Relaxed surfaces of SbAsSe3 (Pnma)

Miller indices refer to the conventional cell with roughly a = 9.9 Å, b = 3.9 Å, c = 14.1 Å. A slab's termination, or an adsorbate's site, needn't be the most stable one. Unless it was free, the lattice is the bulk crystal's, which may come from another functional.

A (001) slab (4 As, 4 Sb and 12 Se atoms), relaxed in r2SCAN+rVV10:
20
Lattice="3.8722 0 0 0 9.6193 0 0 0 27.0354" pbc="T T F"
Se 0.968 7.72 7.029
Sb 2.904 9.231 8.125
Se 2.904 4.707 8.353
As 0.968 6.162 9.31
Se 0.968 1.617 9.684
Se 2.904 7.962 10.393
As 2.904 3.416 10.648
Se 0.968 4.889 11.592
Sb 0.968 0.399 11.992
Se 2.904 1.994 12.993
Se 2.904 6.803 14.042
Sb 0.968 5.209 15.043
Se 0.968 0.08 15.443
As 2.904 8.226 16.387
Se 2.904 3.153 16.642
Se 0.968 6.426 17.351
As 0.968 1.352 17.725
Se 2.904 9.516 18.682
Sb 2.904 4.422 18.91
Se 0.968 2.91 20.006

A (102) slab (8 As, 8 Sb and 24 Se atoms), relaxed in r2SCAN+rVV10:
40
Lattice="3.8722 0 0 0 23.715 0 0 0 24.2853" pbc="T T F"
Se 0.968 17.532 7.326
Se 2.904 2.862 7.707
As 0.968 4.453 7.884
Se 2.904 6.908 8.02
Sb 0.968 9.14 7.981
Se 2.904 11.139 8.096
Se 2.904 20.675 8.054
Sb 0.968 15.245 8.464
Se 0.968 0.098 8.614
As 2.904 18.389 9.086
As 0.968 21.322 9.726
Se 2.904 15.725 10.212
Sb 2.904 0.856 10.328
Se 0.968 4.573 10.318
Sb 2.904 6.594 10.576
Se 0.968 8.905 10.565
As 2.904 11.179 10.623
Se 0.968 12.818 10.774
Se 0.968 18.954 10.816
Se 2.904 22.205 11.516
Se 0.968 1.51 12.769
Se 2.904 4.761 13.47
Se 2.904 10.897 13.511
As 0.968 12.536 13.663
Se 2.904 14.81 13.72
Sb 0.968 17.121 13.709
Se 2.904 19.142 13.967
Sb 0.968 22.859 13.958
Se 0.968 7.99 14.073
As 2.904 2.393 14.56
As 0.968 5.326 15.2
Se 2.904 23.617 15.671
Sb 2.904 8.47 15.821
Se 0.968 3.04 16.231
Se 0.968 12.576 16.189
Sb 2.904 14.575 16.305
Se 0.968 16.807 16.265
As 2.904 19.262 16.402
Se 0.968 20.853 16.578
Se 2.904 6.183 16.959

A (103) slab (12 As, 12 Sb and 36 Se atoms), relaxed in r2SCAN+rVV10:
60
Lattice="3.8722 0 0 0 32.0165 0 0 0 29.7953" pbc="T T F"
Se 2.904 28.001 7.701
Se 0.968 31.133 7.843
Se 2.904 19.185 8.857
As 0.968 28.947 8.961
Sb 0.968 17.245 9.1
Sb 2.904 0.375 9.418
Se 2.904 15.022 9.637
As 0.968 12.586 9.957
Se 2.904 10.99 10.1
Se 2.904 30.416 11.005
Se 0.968 1.657 11.341
Se 2.904 5.026 11.334
Se 0.968 8.295 11.415
As 2.904 19.589 11.432
Se 0.968 21.313 11.352
Se 0.968 17.484 11.709
Sb 2.904 15.183 12.196
Se 0.968 13.161 12.33
As 0.968 6.011 12.742
Sb 2.904 9.299 13.043
Se 2.904 27.696 13.048
Sb 0.968 31.594 12.976
As 2.904 2.925 13.057
Sb 0.968 25.84 13.326
Se 2.904 23.396 13.874
As 0.968 21.322 13.987
Se 2.904 19.613 14.147
Se 0.968 3.891 14.454
Se 2.904 7.108 14.497
Se 2.904 0.727 14.564
Se 0.968 16.613 15.231
Se 0.968 10.233 15.299
Se 2.904 13.449 15.341
Se 0.968 29.744 15.649
As 2.904 28.035 15.809
Se 0.968 25.962 15.921
Sb 2.904 23.517 16.469
As 0.968 14.416 16.738
Se 0.968 21.661 16.748
Sb 0.968 8.041 16.752
Sb 2.904 17.764 16.82
As 2.904 11.329 17.053
Se 2.904 4.179 17.465
Sb 0.968 2.157 17.599
Se 2.904 31.873 18.086
Se 2.904 9.046 18.381
Se 2.904 28.044 18.443
As 0.968 29.768 18.364
Se 0.968 12.314 18.462
Se 2.904 15.683 18.454
Se 0.968 18.941 18.79
Se 0.968 6.351 19.695
As 2.904 4.754 19.838
Se 0.968 2.318 20.158
Sb 0.968 16.966 20.377
Sb 2.904 0.096 20.696
As 2.904 20.41 20.834
Se 0.968 30.172 20.938
Se 2.904 18.224 21.952
Se 0.968 21.357 22.094

A (101) slab (8 As, 8 Sb and 24 Se atoms), relaxed in r2SCAN+rVV10:
40
Lattice="3.8722 0 0 0 16.8762 0 0 0 32.0192" pbc="T T F"
Se 2.904 15.282 7.138
As 0.968 15.384 8.709
Se 0.968 0.944 8.97
Se 2.904 4.032 9.014
As 0.968 5.497 9.666
Se 2.904 7.817 10.536
Sb 2.904 1.171 10.973
Sb 0.968 9.946 11.186
Se 2.904 15.464 11.236
Se 2.904 11.827 11.932
Se 0.968 4.892 12.025
Sb 2.904 6.736 12.904
Se 0.968 1.151 13.268
Sb 0.968 15.408 13.422
Se 0.968 8.936 13.584
As 2.904 11.057 14.339
Se 2.904 4.091 14.896
Se 0.968 12.552 15.056
As 2.904 1.149 15.47
Se 2.904 15.541 15.481
As 0.968 4.334 16.549
Se 0.968 6.819 16.538
Se 2.904 9.807 16.963
Se 0.968 1.392 17.123
As 0.968 11.302 17.68
Se 2.904 13.423 18.435
Sb 2.904 6.951 18.598
Se 2.904 4.331 18.752
Sb 0.968 15.624 19.115
Se 2.904 0.591 19.994
Se 0.968 10.532 20.087
Se 0.968 6.895 20.783
Sb 2.904 12.413 20.833
Sb 0.968 4.312 21.046
Se 0.968 14.542 21.483
As 2.904 16.862 22.353
Se 0.968 1.451 23.005
Se 2.904 4.539 23.049
As 2.904 6.975 23.31
Se 0.968 7.077 24.882
